Relaxed structures from a DFT study of Si at the Σ13 (31-40)[0001] symmetric tilt grain boundary in hcp Ru

They can include metastable forms and reference structures, such as a clean host or a free molecule. Learned potentials proposed many of the starting structures, and made any amorphous part.

A periodic cell (143 Ru and 1 Si atoms), relaxed in r2SCAN with the first 24 atoms held:
144
Lattice="8.5247 0 0 4.2623 9.7498 0 0 0 23.9904" pbc="T T T"
Ru 3.197 2.252 0.565
Ru 7.459 2.252 0.565
Ru 5.328 8.077 0.669
Ru 9.591 8.077 0.669
Ru 7.459 9.561 0.87
Ru 11.722 9.561 0.87
Ru 5.328 5.434 0.982
Ru 9.591 5.434 0.982
Ru 3.197 6.902 1.822
Ru 7.459 6.902 1.822
Ru 5.328 2.799 1.96
Ru 9.591 2.799 1.96
Ru 5.328 7.674 22.031
Ru 9.591 7.674 22.031
Ru 3.197 2.027 22.169
Ru 7.459 2.027 22.169
Ru 1.066 0.559 23.008
Ru 5.328 0.559 23.008
Ru 3.197 4.686 23.12
Ru 7.459 4.686 23.12
Ru 5.328 3.202 23.321
Ru 9.591 3.202 23.321
Ru 3.197 7.127 23.426
Ru 7.459 7.127 23.426
Ru 3.197 4.314 2.216
Ru 7.459 4.314 2.217
Ru 1.067 0.196 2.479
Ru 5.327 0.197 2.479
Ru 3.197 1.643 3.042
Ru 7.46 1.643 3.043
Ru 5.327 7.294 3.235
Ru 9.592 7.293 3.234
Ru 7.46 8.799 3.573
Ru 11.722 8.802 3.568
Ru 5.329 4.689 3.741
Ru 9.591 4.689 3.741
Ru 3.197 6.156 4.319
Ru 7.46 6.16 4.322
Ru 1.067 2.062 4.531
Ru 5.328 2.062 4.531
Ru 3.197 3.563 4.862
Ru 7.46 3.565 4.861
Ru 5.333 9.2 5.071
Ru 9.588 9.199 5.071
Ru 3.197 0.938 5.622
Ru 7.46 0.935 5.625
Ru 5.33 6.567 5.816
Ru 9.588 6.567 5.816
Ru 7.46 8.069 6.17
Ru 11.723 8.075 6.166
Ru 5.327 3.961 6.376
Ru 9.594 3.961 6.376
Ru 3.198 5.45 6.93
Ru 7.459 5.44 6.921
Ru 1.067 1.336 7.132
Ru 5.328 1.336 7.132
Ru 3.198 2.838 7.471
Ru 7.46 2.836 7.464
Ru 5.343 8.483 7.659
Ru 9.577 8.483 7.659
Ru 7.46 0.191 8.194
Ru 3.198 0.206 8.253
Ru 5.332 5.84 8.423
Ru 9.589 5.84 8.422
Ru 11.723 7.346 8.72
Ru 7.46 7.345 8.765
Ru 5.327 3.255 8.961
Ru 9.592 3.254 8.961
Ru 3.198 4.716 9.53
Ru 7.461 4.679 9.532
Ru 1.067 0.548 9.781
Ru 5.328 0.549 9.78
Ru 3.198 2.091 10.044
Ru 7.461 2.078 10.034
Ru 5.349 7.762 10.175
Ru 9.573 7.761 10.176
Ru 7.461 9.213 10.985
Si 11.722 9.249 10.967
Ru 5.315 5.086 11.131
Ru 9.606 5.086 11.132
Ru 7.46 6.547 11.336
Ru 3.198 6.656 11.317
Ru 5.331 2.632 11.433
Ru 9.593 2.632 11.433
Ru 7.461 1.59 12.645
Ru 5.345 7.475 12.58
Ru 9.574 7.476 12.58
Ru 3.199 1.66 12.661
Ru 1.09 0.126 12.864
Ru 5.309 0.127 12.862
Ru 3.197 4.305 12.958
Ru 7.459 4.281 12.958
Ru 5.328 2.827 13.813
Ru 9.593 2.828 13.813
Ru 3.198 6.933 13.957
Ru 7.46 6.922 13.962
Ru 5.326 5.407 14.212
Ru 9.594 5.407 14.212
Ru 7.461 9.537 14.496
Ru 11.723 9.536 14.505
Ru 5.331 8.093 15.046
Ru 9.59 8.093 15.046
Ru 3.198 2.449 15.226
Ru 7.461 2.446 15.221
Ru 1.065 0.943 15.573
Ru 5.331 0.943 15.573
Ru 7.46 5.046 15.741
Ru 3.198 5.053 15.743
Ru 5.329 3.579 16.315
Ru 9.591 3.579 16.315
Ru 7.46 7.684 16.532
Ru 11.722 7.681 16.534
Ru 5.33 6.178 16.861
Ru 9.589 6.177 16.861
Ru 3.198 0.549 17.073
Ru 7.46 0.544 17.074
Ru 5.33 8.814 17.621
Ru 9.59 8.814 17.622
Ru 3.198 3.179 17.814
Ru 7.46 3.179 17.812
Ru 1.066 1.673 18.173
Ru 5.329 1.674 18.173
Ru 3.198 5.789 18.371
Ru 7.46 5.788 18.372
Ru 5.33 4.308 18.913
Ru 9.591 4.308 18.913
Ru 7.46 8.423 19.133
Ru 11.723 8.424 19.132
Ru 5.329 6.918 19.46
Ru 9.591 6.919 19.46
Ru 3.198 1.273 19.671
Ru 7.46 1.273 19.671
Ru 5.329 9.556 20.248
Ru 9.592 9.556 20.248
Ru 3.198 3.916 20.413
Ru 7.46 3.915 20.412
Ru 1.067 2.409 20.755
Ru 5.328 2.409 20.755
Ru 3.197 6.509 20.952
Ru 7.459 6.51 20.951
Ru 5.329 5.065 21.509
Ru 9.591 5.065 21.509
Ru 7.46 9.187 21.774
Ru 11.722 9.187 21.775

A periodic cell (144 Ru and 1 Si atoms), relaxed in r2SCAN with the first 24 atoms held:
145
Lattice="8.5247 0 0 4.2623 9.7498 0 0 0 23.9904" pbc="T T T"
Ru 3.197 2.252 0.565
Ru 7.459 2.252 0.565
Ru 5.328 8.077 0.669
Ru 9.591 8.077 0.669
Ru 7.459 9.561 0.87
Ru 11.722 9.561 0.87
Ru 5.328 5.434 0.982
Ru 9.591 5.434 0.982
Ru 3.197 6.902 1.822
Ru 7.459 6.902 1.822
Ru 5.328 2.799 1.96
Ru 9.591 2.799 1.96
Ru 5.328 7.674 22.031
Ru 9.591 7.674 22.031
Ru 3.197 2.027 22.169
Ru 7.459 2.027 22.169
Ru 1.066 0.559 23.008
Ru 5.328 0.559 23.008
Ru 3.197 4.686 23.12
Ru 7.459 4.686 23.12
Ru 5.328 3.202 23.321
Ru 9.591 3.202 23.321
Ru 3.197 7.127 23.426
Ru 7.459 7.127 23.426
Ru 3.197 4.318 2.203
Ru 7.46 4.319 2.202
Ru 1.067 0.203 2.468
Ru 5.327 0.203 2.467
Ru 3.198 1.651 3.029
Ru 7.46 1.652 3.024
Ru 5.328 7.306 3.225
Ru 9.591 7.306 3.225
Ru 7.46 8.809 3.563
Ru 11.722 8.81 3.558
Ru 5.329 4.705 3.725
Ru 9.592 4.705 3.726
Ru 3.198 6.174 4.305
Ru 7.46 6.177 4.309
Ru 1.069 2.081 4.504
Ru 5.326 2.081 4.504
Ru 3.198 3.582 4.843
Ru 7.46 3.584 4.835
Ru 5.33 9.216 5.058
Ru 9.591 9.216 5.058
Ru 3.197 0.953 5.591
Ru 7.46 0.965 5.574
Ru 5.328 6.588 5.798
Ru 9.592 6.588 5.797
Ru 7.46 8.091 6.161
Ru 11.723 8.089 6.151
Ru 5.33 3.982 6.352
Ru 9.591 3.982 6.352
Ru 3.197 5.468 6.89
Ru 7.46 5.475 6.897
Ru 1.079 1.364 7.086
Ru 5.317 1.364 7.086
Ru 3.199 2.861 7.441
Ru 7.461 2.861 7.424
Ru 5.329 8.5 7.649
Ru 9.592 8.5 7.649
Ru 7.46 0.266 8.107
Ru 3.198 0.228 8.2
Ru 5.325 5.884 8.396
Ru 9.596 5.884 8.397
Ru 11.723 7.386 8.745
Ru 7.461 7.376 8.757
Ru 5.327 3.277 8.922
Ru 9.593 3.277 8.921
Ru 3.199 4.718 9.454
Ru 7.461 4.73 9.464
Ru 1.096 0.624 9.674
Ru 5.302 0.624 9.675
Ru 3.199 2.135 10.019
Ru 7.461 2.134 9.97
Ru 5.347 7.765 10.192
Ru 9.575 7.766 10.192
Ru 11.725 9.377 10.624
Ru 7.461 9.233 10.947
Ru 5.322 5.063 11.065
Ru 9.6 5.063 11.064
Ru 7.46 6.535 11.302
Ru 3.199 6.553 11.292
Ru 5.335 2.633 11.427
Ru 9.589 2.632 11.427
Ru 3.198 1.624 12.647
Ru 7.461 1.646 12.642
Ru 5.392 7.313 12.609
Ru 9.527 7.311 12.61
Si 11.72 8.58 12.659
Ru 1.079 0.11 12.825
Ru 5.318 0.11 12.825
Ru 7.458 4.235 12.992
Ru 3.195 4.255 12.986
Ru 5.334 2.77 13.824
Ru 9.585 2.77 13.824
Ru 7.459 6.851 14.008
Ru 3.198 6.76 14.053
Ru 5.335 5.327 14.29
Ru 9.585 5.327 14.291
Ru 7.46 9.496 14.491
Ru 11.722 9.589 14.665
Ru 5.342 8.051 15.044
Ru 9.577 8.051 15.043
Ru 3.197 2.403 15.236
Ru 7.46 2.395 15.259
Ru 1.081 0.902 15.615
Ru 5.312 0.902 15.615
Ru 3.197 4.961 15.844
Ru 7.459 5.003 15.804
Ru 5.335 3.526 16.341
Ru 9.584 3.526 16.342
Ru 7.46 7.653 16.538
Ru 11.722 7.654 16.553
Ru 5.325 6.143 16.89
Ru 9.594 6.142 16.89
Ru 3.197 0.508 17.1
Ru 7.459 0.532 17.168
Ru 5.327 8.782 17.641
Ru 9.591 8.783 17.642
Ru 3.197 3.147 17.834
Ru 7.459 3.149 17.842
Ru 1.073 1.646 18.204
Ru 5.321 1.646 18.203
Ru 3.198 5.764 18.4
Ru 7.46 5.771 18.391
Ru 5.332 4.288 18.927
Ru 9.589 4.288 18.927
Ru 7.46 8.402 19.145
Ru 11.722 8.4 19.154
Ru 5.328 6.896 19.479
Ru 9.591 6.897 19.479
Ru 3.197 1.245 19.691
Ru 7.46 1.254 19.699
Ru 5.329 9.54 20.258
Ru 9.591 9.539 20.258
Ru 3.198 3.904 20.424
Ru 7.46 3.907 20.428
Ru 1.068 2.392 20.77
Ru 5.327 2.393 20.769
Ru 3.197 6.49 20.971
Ru 7.459 6.494 20.967
Ru 5.328 5.058 21.519
Ru 9.59 5.058 21.52
Ru 7.46 9.185 21.782
Ru 11.722 9.185 21.787

A slab (144 Ru and 1 Si atoms, net moment 3.8 μB), relaxed in r2SCAN with the first 24 atoms held:
145
Lattice="8.5247 0 0 4.2623 9.7498 0 0 0 35.93" pbc="T T F"
Ru 5.33 7.684 16.009
Ru 9.592 7.684 16.009
Ru 3.198 2.045 16.14
Ru 7.461 2.045 16.14
Ru 1.067 0.569 16.972
Ru 5.33 0.569 16.972
Ru 3.198 4.705 17.089
Ru 7.461 4.705 17.089
Ru 5.33 3.214 17.297
Ru 9.592 3.214 17.297
Ru 3.198 7.139 17.406
Ru 7.461 7.139 17.406
Ru 3.198 2.265 18.526
Ru 7.461 2.265 18.526
Ru 5.33 8.091 18.634
Ru 9.592 8.091 18.634
Ru 7.461 9.581 18.842
Ru 11.723 9.581 18.842
Ru 5.33 5.447 18.957
Ru 9.592 5.447 18.957
Ru 3.198 6.922 19.791
Ru 7.461 6.922 19.791
Ru 5.33 2.812 19.922
Ru 9.592 2.812 19.922
Ru 5.329 7.522 6.499
Ru 9.59 7.522 6.499
Ru 3.197 1.688 6.7
Ru 7.46 1.688 6.7
Ru 1.067 0.05 7.06
Ru 5.329 0.05 7.06
Ru 3.198 4.258 7.247
Ru 7.46 4.258 7.247
Ru 5.329 2.835 7.649
Ru 9.591 2.835 7.649
Ru 3.197 6.953 7.862
Ru 7.459 6.953 7.862
Ru 5.33 5.445 8.273
Ru 9.592 5.445 8.273
Ru 7.46 9.543 8.494
Ru 11.722 9.543 8.494
Ru 5.329 8.072 8.981
Ru 9.591 8.072 8.981
Ru 3.198 2.462 9.142
Ru 7.46 2.462 9.142
Ru 1.067 0.969 9.569
Ru 5.329 0.969 9.569
Ru 3.199 5.079 9.764
Ru 7.461 5.079 9.764
Ru 5.329 3.585 10.224
Ru 9.591 3.585 10.224
Ru 7.461 7.689 10.482
Ru 11.723 7.689 10.482
Ru 5.33 6.185 10.864
Ru 9.592 6.186 10.864
Ru 3.198 0.563 11.078
Ru 7.46 0.563 11.078
Ru 5.329 8.827 11.578
Ru 9.591 8.827 11.578
Ru 3.198 3.193 11.772
Ru 7.46 3.193 11.772
Ru 1.067 1.683 12.152
Ru 5.329 1.683 12.152
Ru 3.198 5.81 12.367
Ru 7.46 5.81 12.367
Ru 5.329 4.322 12.872
Ru 9.591 4.322 12.872
Ru 7.46 8.441 13.09
Ru 11.722 8.441 13.091
Ru 5.329 6.936 13.441
Ru 9.592 6.936 13.441
Ru 3.198 1.294 13.648
Ru 7.46 1.294 13.648
Ru 5.329 9.572 14.221
Ru 9.592 9.572 14.221
Ru 3.198 3.932 14.377
Ru 7.46 3.932 14.377
Ru 1.067 2.425 14.729
Ru 5.33 2.424 14.73
Ru 3.198 6.528 14.931
Ru 7.46 6.527 14.93
Ru 5.329 5.077 15.479
Ru 9.592 5.077 15.479
Ru 7.461 9.199 15.752
Ru 11.723 9.199 15.752
Ru 3.198 4.327 20.181
Ru 7.46 4.327 20.181
Ru 1.067 0.204 20.454
Ru 5.329 0.204 20.454
Ru 3.198 1.653 21.001
Ru 7.46 1.654 21.002
Ru 5.33 7.301 21.202
Ru 9.591 7.301 21.202
Ru 7.46 8.809 21.558
Ru 11.722 8.81 21.557
Ru 5.33 4.696 21.712
Ru 9.59 4.696 21.712
Ru 3.197 6.167 22.281
Ru 7.46 6.167 22.281
Ru 1.066 2.062 22.492
Ru 5.33 2.062 22.492
Ru 3.198 3.565 22.841
Ru 7.46 3.566 22.845
Ru 5.327 9.201 23.061
Ru 9.592 9.2 23.061
Ru 3.198 0.936 23.564
Ru 7.46 0.938 23.568
Ru 5.331 6.563 23.771
Ru 9.589 6.563 23.771
Ru 7.46 8.07 24.157
Ru 11.722 8.068 24.155
Ru 5.327 3.951 24.361
Ru 9.592 3.951 24.361
Ru 3.198 5.448 24.827
Ru 7.46 5.44 24.85
Ru 1.069 1.313 25.071
Ru 5.327 1.313 25.071
Ru 3.198 2.817 25.465
Ru 7.46 2.813 25.47
Ru 9.595 8.45 25.707
Ru 5.324 8.45 25.707
Ru 3.198 0.19 26.159
Ru 7.46 0.205 26.17
Ru 5.329 5.838 26.362
Ru 9.59 5.837 26.362
Ru 7.46 7.329 26.799
Ru 11.722 7.317 26.797
Ru 5.338 3.2 26.973
Ru 9.581 3.2 26.973
Ru 3.197 4.697 27.378
Ru 7.459 4.682 27.411
Ru 1.072 0.586 27.661
Ru 5.323 0.586 27.662
Ru 3.197 2.057 28.063
Ru 7.458 2.058 28.068
Ru 5.315 7.717 28.288
Ru 9.604 7.715 28.289
Ru 7.46 9.125 28.673
Ru 11.722 9.137 28.696
Ru 5.346 4.99 28.892
Ru 9.574 4.991 28.891
Ru 7.458 6.568 29.24
Ru 3.199 6.561 29.27
Ru 5.315 2.592 29.474
Ru 9.601 2.591 29.474
Si 3.196 3.98 29.755

A slab (143 Ru and 1 Si atoms, net moment 3.3 μB), relaxed in r2SCAN with the first 24 atoms held:
144
Lattice="8.5247 0 0 4.2623 9.7498 0 0 0 35.93" pbc="T T F"
Ru 5.33 7.684 16.009
Ru 9.592 7.684 16.009
Ru 3.198 2.045 16.14
Ru 7.461 2.045 16.14
Ru 1.067 0.569 16.972
Ru 5.33 0.569 16.972
Ru 3.198 4.705 17.089
Ru 7.461 4.705 17.089
Ru 5.33 3.214 17.297
Ru 9.592 3.214 17.297
Ru 3.198 7.139 17.406
Ru 7.461 7.139 17.406
Ru 3.198 2.265 18.526
Ru 7.461 2.265 18.526
Ru 5.33 8.091 18.634
Ru 9.592 8.091 18.634
Ru 7.461 9.581 18.842
Ru 11.723 9.581 18.842
Ru 5.33 5.447 18.957
Ru 9.592 5.447 18.957
Ru 3.198 6.922 19.791
Ru 7.461 6.922 19.791
Ru 5.33 2.812 19.922
Ru 9.592 2.812 19.922
Ru 5.328 7.522 6.499
Ru 9.591 7.522 6.499
Ru 3.197 1.688 6.7
Ru 7.46 1.688 6.7
Ru 1.067 0.05 7.06
Ru 5.329 0.05 7.06
Ru 3.198 4.258 7.247
Ru 7.46 4.258 7.247
Ru 5.329 2.834 7.649
Ru 9.591 2.834 7.649
Ru 3.196 6.953 7.862
Ru 7.459 6.952 7.862
Ru 5.329 5.445 8.273
Ru 9.592 5.445 8.273
Ru 7.46 9.542 8.494
Ru 11.722 9.542 8.494
Ru 5.329 8.072 8.981
Ru 9.591 8.072 8.981
Ru 3.198 2.462 9.142
Ru 7.46 2.462 9.142
Ru 1.067 0.969 9.569
Ru 5.329 0.968 9.569
Ru 3.198 5.079 9.764
Ru 7.461 5.079 9.764
Ru 5.329 3.585 10.224
Ru 9.591 3.585 10.224
Ru 7.46 7.688 10.482
Ru 11.723 7.688 10.482
Ru 5.33 6.185 10.864
Ru 9.592 6.185 10.864
Ru 3.198 0.563 11.078
Ru 7.46 0.563 11.078
Ru 5.329 8.826 11.578
Ru 9.591 8.827 11.578
Ru 3.198 3.193 11.772
Ru 7.46 3.193 11.772
Ru 1.067 1.683 12.152
Ru 5.329 1.683 12.152
Ru 3.198 5.81 12.367
Ru 7.46 5.81 12.367
Ru 5.329 4.322 12.872
Ru 9.591 4.322 12.873
Ru 7.46 8.441 13.09
Ru 11.722 8.441 13.09
Ru 5.329 6.936 13.441
Ru 9.592 6.936 13.441
Ru 3.198 1.294 13.648
Ru 7.46 1.294 13.648
Ru 5.329 9.572 14.221
Ru 9.591 9.572 14.221
Ru 3.198 3.932 14.377
Ru 7.46 3.932 14.377
Ru 1.067 2.424 14.729
Ru 5.33 2.424 14.73
Ru 3.198 6.527 14.931
Ru 7.461 6.527 14.931
Ru 5.329 5.077 15.48
Ru 9.592 5.077 15.479
Ru 7.461 9.199 15.752
Ru 11.723 9.199 15.752
Ru 3.197 4.327 20.183
Ru 7.461 4.327 20.183
Ru 1.067 0.203 20.452
Ru 5.329 0.205 20.453
Ru 3.198 1.654 21.002
Ru 7.461 1.654 21.002
Ru 5.329 7.302 21.202
Ru 9.592 7.3 21.204
Ru 7.461 8.808 21.555
Ru 11.721 8.809 21.555
Ru 5.329 4.697 21.711
Ru 9.592 4.694 21.717
Ru 3.198 6.169 22.283
Ru 7.46 6.169 22.283
Ru 1.067 2.062 22.493
Ru 5.329 2.062 22.493
Ru 3.199 3.566 22.837
Ru 7.459 3.566 22.837
Ru 5.329 9.198 23.054
Ru 9.591 9.2 23.062
Ru 3.195 0.938 23.569
Ru 7.463 0.937 23.57
Ru 5.329 6.567 23.782
Ru 9.592 6.566 23.774
Ru 7.459 8.072 24.158
Ru 11.723 8.072 24.158
Ru 9.592 3.95 24.344
Ru 5.329 3.954 24.355
Ru 3.195 5.441 24.852
Ru 7.463 5.441 24.852
Ru 1.067 1.315 25.083
Ru 5.329 1.311 25.073
Ru 3.201 2.819 25.46
Ru 7.457 2.82 25.459
Ru 5.328 8.464 25.703
Ru 9.591 8.463 25.698
Ru 3.197 0.204 26.172
Ru 7.462 0.205 26.172
Ru 5.329 5.84 26.365
Ru 9.591 5.828 26.395
Ru 7.46 7.33 26.787
Ru 11.722 7.329 26.788
Ru 5.328 3.214 26.948
Ru 9.591 3.25 26.899
Ru 3.21 4.691 27.416
Ru 7.447 4.692 27.416
Ru 1.067 0.552 27.693
Ru 5.329 0.554 27.666
Ru 3.22 2.073 28.079
Ru 7.436 2.073 28.079
Ru 5.328 7.719 28.279
Ru 9.591 7.702 28.288
Ru 7.476 9.122 28.676
Ru 11.706 9.122 28.676
Ru 5.329 4.939 28.892
Ru 9.59 4.996 28.91
Si 9.591 2.56 29.193
Ru 3.211 6.568 29.235
Ru 7.446 6.568 29.235
Ru 5.327 2.64 29.433

A slab (143 Ru and 1 Si atoms, net moment 0.8 μB), relaxed in r2SCAN with the first 24 atoms held:
144
Lattice="8.5247 0 0 4.2623 9.7498 0 0 0 35.93" pbc="T T F"
Ru 5.33 7.684 16.009
Ru 9.592 7.684 16.009
Ru 3.198 2.045 16.14
Ru 7.461 2.045 16.14
Ru 1.067 0.569 16.972
Ru 5.33 0.569 16.972
Ru 3.198 4.705 17.089
Ru 7.461 4.705 17.089
Ru 5.33 3.214 17.297
Ru 9.592 3.214 17.297
Ru 3.198 7.139 17.406
Ru 7.461 7.139 17.406
Ru 3.198 2.265 18.526
Ru 7.461 2.265 18.526
Ru 5.33 8.091 18.634
Ru 9.592 8.091 18.634
Ru 7.461 9.581 18.842
Ru 11.723 9.581 18.842
Ru 5.33 5.447 18.957
Ru 9.592 5.447 18.957
Ru 3.198 6.922 19.791
Ru 7.461 6.922 19.791
Ru 5.33 2.812 19.922
Ru 9.592 2.812 19.922
Ru 5.328 7.522 6.499
Ru 9.59 7.522 6.499
Ru 3.197 1.688 6.7
Ru 7.46 1.688 6.7
Ru 1.067 0.051 7.06
Ru 5.329 0.051 7.06
Ru 3.198 4.258 7.247
Ru 7.46 4.258 7.247
Ru 5.329 2.834 7.649
Ru 9.591 2.834 7.649
Ru 3.196 6.953 7.862
Ru 7.459 6.953 7.862
Ru 5.329 5.445 8.272
Ru 9.592 5.445 8.272
Ru 7.46 9.543 8.494
Ru 11.722 9.543 8.494
Ru 5.329 8.072 8.981
Ru 9.591 8.072 8.981
Ru 3.198 2.462 9.142
Ru 7.46 2.462 9.142
Ru 1.067 0.969 9.569
Ru 5.329 0.969 9.569
Ru 3.198 5.079 9.763
Ru 7.461 5.079 9.764
Ru 5.329 3.585 10.224
Ru 9.591 3.585 10.224
Ru 7.46 7.689 10.482
Ru 11.723 7.689 10.482
Ru 5.329 6.185 10.864
Ru 9.592 6.185 10.864
Ru 3.198 0.563 11.078
Ru 7.46 0.563 11.078
Ru 5.329 8.827 11.578
Ru 9.591 8.827 11.578
Ru 3.198 3.193 11.771
Ru 7.46 3.193 11.771
Ru 1.067 1.683 12.152
Ru 5.329 1.683 12.152
Ru 3.198 5.81 12.367
Ru 7.46 5.81 12.367
Ru 5.328 4.322 12.873
Ru 9.591 4.322 12.872
Ru 7.46 8.441 13.09
Ru 11.722 8.441 13.09
Ru 5.329 6.936 13.441
Ru 9.591 6.936 13.441
Ru 3.198 1.294 13.648
Ru 7.46 1.294 13.648
Ru 5.329 9.572 14.221
Ru 9.592 9.572 14.221
Ru 3.198 3.932 14.377
Ru 7.46 3.932 14.377
Ru 1.067 2.425 14.729
Ru 5.33 2.425 14.729
Ru 3.198 6.528 14.93
Ru 7.46 6.528 14.93
Ru 5.329 5.077 15.479
Ru 9.592 5.077 15.479
Ru 7.461 9.199 15.753
Ru 11.723 9.199 15.753
Ru 3.198 4.327 20.179
Ru 7.46 4.326 20.177
Ru 1.067 0.203 20.455
Ru 5.329 0.204 20.455
Ru 3.198 1.656 21.002
Ru 7.46 1.657 21.004
Ru 5.33 7.302 21.202
Ru 9.591 7.303 21.202
Ru 7.46 8.808 21.557
Ru 11.722 8.809 21.559
Ru 5.329 4.699 21.71
Ru 9.591 4.699 21.71
Ru 3.198 6.171 22.279
Ru 7.46 6.171 22.286
Ru 1.067 2.067 22.492
Ru 5.329 2.067 22.491
Ru 3.197 3.567 22.837
Ru 7.46 3.571 22.844
Ru 5.328 9.204 23.058
Ru 9.591 9.204 23.058
Ru 3.198 0.94 23.564
Ru 7.46 0.941 23.562
Ru 5.331 6.561 23.778
Ru 9.589 6.561 23.779
Ru 7.46 8.075 24.163
Ru 11.722 8.079 24.155
Ru 5.329 3.957 24.355
Ru 9.59 3.957 24.355
Ru 3.197 5.442 24.853
Ru 7.46 5.44 24.858
Ru 1.062 1.309 25.069
Ru 5.333 1.31 25.07
Ru 3.198 2.812 25.452
Ru 7.46 2.82 25.452
Ru 5.328 8.459 25.719
Ru 9.591 8.459 25.719
Ru 3.197 0.208 26.173
Ru 7.46 0.203 26.19
Ru 5.344 5.847 26.361
Ru 9.575 5.847 26.361
Ru 11.722 7.326 26.716
Ru 7.46 7.351 26.8
Ru 5.33 3.204 26.961
Ru 9.589 3.205 26.961
Ru 3.197 4.663 27.375
Ru 7.459 4.67 27.45
Ru 1.069 0.592 27.66
Ru 5.325 0.592 27.66
Ru 3.197 2.07 28.076
Ru 7.459 2.07 28.084
Ru 5.303 7.685 28.302
Ru 9.616 7.684 28.302
Ru 7.46 9.147 28.672
Ru 11.722 9.168 28.693
Ru 5.316 4.947 28.881
Ru 9.603 4.948 28.881
Si 3.197 6.503 29.03
Ru 7.459 6.596 29.228
Ru 5.319 2.65 29.435
Ru 9.599 2.65 29.435

A slab (143 Ru and 1 Si atoms, net moment 2.1 μB), relaxed in r2SCAN with the first 24 atoms held:
144
Lattice="8.5247 0 0 4.2623 9.7498 0 0 0 35.93" pbc="T T F"
Ru 5.33 7.684 16.009
Ru 9.592 7.684 16.009
Ru 3.198 2.045 16.14
Ru 7.461 2.045 16.14
Ru 1.067 0.569 16.972
Ru 5.33 0.569 16.972
Ru 3.198 4.705 17.089
Ru 7.461 4.705 17.089
Ru 5.33 3.214 17.297
Ru 9.592 3.214 17.297
Ru 3.198 7.139 17.406
Ru 7.461 7.139 17.406
Ru 3.198 2.265 18.526
Ru 7.461 2.265 18.526
Ru 5.33 8.091 18.634
Ru 9.592 8.091 18.634
Ru 7.461 9.581 18.842
Ru 11.723 9.581 18.842
Ru 5.33 5.447 18.957
Ru 9.592 5.447 18.957
Ru 3.198 6.922 19.791
Ru 7.461 6.922 19.791
Ru 5.33 2.812 19.922
Ru 9.592 2.812 19.922
Si 1.066 1.865 5.473
Ru 5.328 7.457 6.499
Ru 9.59 7.524 6.499
Ru 3.177 1.688 6.668
Ru 7.48 1.688 6.668
Ru 5.329 0.055 7.047
Ru 5.328 9.721 7.006
Ru 3.214 4.281 7.247
Ru 7.443 4.281 7.247
Ru 5.329 2.833 7.631
Ru 9.59 2.888 7.684
Ru 3.189 6.955 7.87
Ru 7.465 6.955 7.871
Ru 5.329 5.448 8.282
Ru 9.591 5.448 8.272
Ru 7.45 9.546 8.48
Ru 11.73 9.546 8.48
Ru 5.328 8.06 8.999
Ru 9.59 8.088 8.982
Ru 3.2 2.476 9.137
Ru 7.458 2.475 9.137
Ru 1.066 0.972 9.565
Ru 5.328 0.977 9.552
Ru 3.198 5.078 9.765
Ru 7.46 5.079 9.765
Ru 5.328 3.583 10.223
Ru 9.591 3.586 10.25
Ru 7.464 7.693 10.488
Ru 11.719 7.693 10.487
Ru 5.329 6.19 10.866
Ru 9.591 6.193 10.859
Ru 3.197 0.566 11.066
Ru 7.46 0.566 11.066
Ru 5.328 8.828 11.573
Ru 9.591 8.832 11.577
Ru 3.201 3.192 11.778
Ru 7.456 3.193 11.778
Ru 1.067 1.684 12.146
Ru 5.329 1.682 12.147
Ru 3.197 5.814 12.369
Ru 7.46 5.814 12.369
Ru 5.328 4.322 12.873
Ru 9.59 4.323 12.873
Ru 7.459 8.444 13.091
Ru 11.723 8.443 13.091
Ru 5.329 6.938 13.444
Ru 9.591 6.94 13.442
Ru 3.197 1.294 13.646
Ru 7.46 1.294 13.646
Ru 5.329 9.573 14.224
Ru 9.591 9.573 14.223
Ru 3.197 3.932 14.374
Ru 7.461 3.931 14.374
Ru 1.067 2.426 14.728
Ru 5.329 2.425 14.729
Ru 3.197 6.53 14.93
Ru 7.461 6.529 14.93
Ru 5.329 5.077 15.479
Ru 9.592 5.079 15.481
Ru 7.461 9.199 15.754
Ru 11.722 9.199 15.754
Ru 3.197 4.327 20.182
Ru 7.461 4.327 20.182
Ru 1.067 0.205 20.451
Ru 5.329 0.207 20.453
Ru 3.198 1.657 21
Ru 7.46 1.657 21.001
Ru 5.33 7.305 21.202
Ru 9.592 7.3 21.2
Ru 7.462 8.811 21.553
Ru 11.721 8.811 21.553
Ru 5.329 4.7 21.71
Ru 9.592 4.698 21.72
Ru 3.197 6.171 22.283
Ru 7.46 6.17 22.283
Ru 1.067 2.067 22.491
Ru 5.329 2.067 22.489
Ru 3.196 3.571 22.843
Ru 7.463 3.571 22.843
Ru 5.329 9.203 23.054
Ru 9.591 9.199 23.061
Ru 3.196 0.941 23.557
Ru 7.462 0.941 23.558
Ru 5.329 6.566 23.778
Ru 9.591 6.562 23.77
Ru 7.457 8.072 24.158
Ru 11.725 8.072 24.158
Ru 9.591 3.946 24.382
Ru 5.329 3.958 24.357
Ru 3.196 5.442 24.849
Ru 7.462 5.442 24.849
Ru 1.067 1.319 25.076
Ru 5.329 1.317 25.058
Ru 3.193 2.819 25.463
Ru 7.465 2.819 25.462
Ru 5.328 8.479 25.711
Ru 9.591 8.46 25.7
Ru 3.204 0.211 26.152
Ru 7.454 0.212 26.152
Ru 5.329 5.839 26.357
Ru 9.591 5.836 26.382
Ru 7.455 7.335 26.785
Ru 11.727 7.334 26.784
Ru 5.329 3.217 26.949
Ru 9.59 3.209 26.992
Ru 3.201 4.672 27.428
Ru 7.455 4.672 27.428
Ru 5.329 0.561 27.646
Ru 1.066 0.594 27.655
Ru 3.237 2.065 28.036
Ru 7.418 2.065 28.037
Ru 5.328 7.739 28.266
Ru 9.591 7.674 28.286
Ru 7.47 9.163 28.65
Ru 11.713 9.163 28.65
Ru 5.329 4.939 28.887
Ru 9.591 5.074 28.857
Ru 3.252 6.588 29.238
Ru 7.404 6.589 29.238
Ru 5.328 2.611 29.422
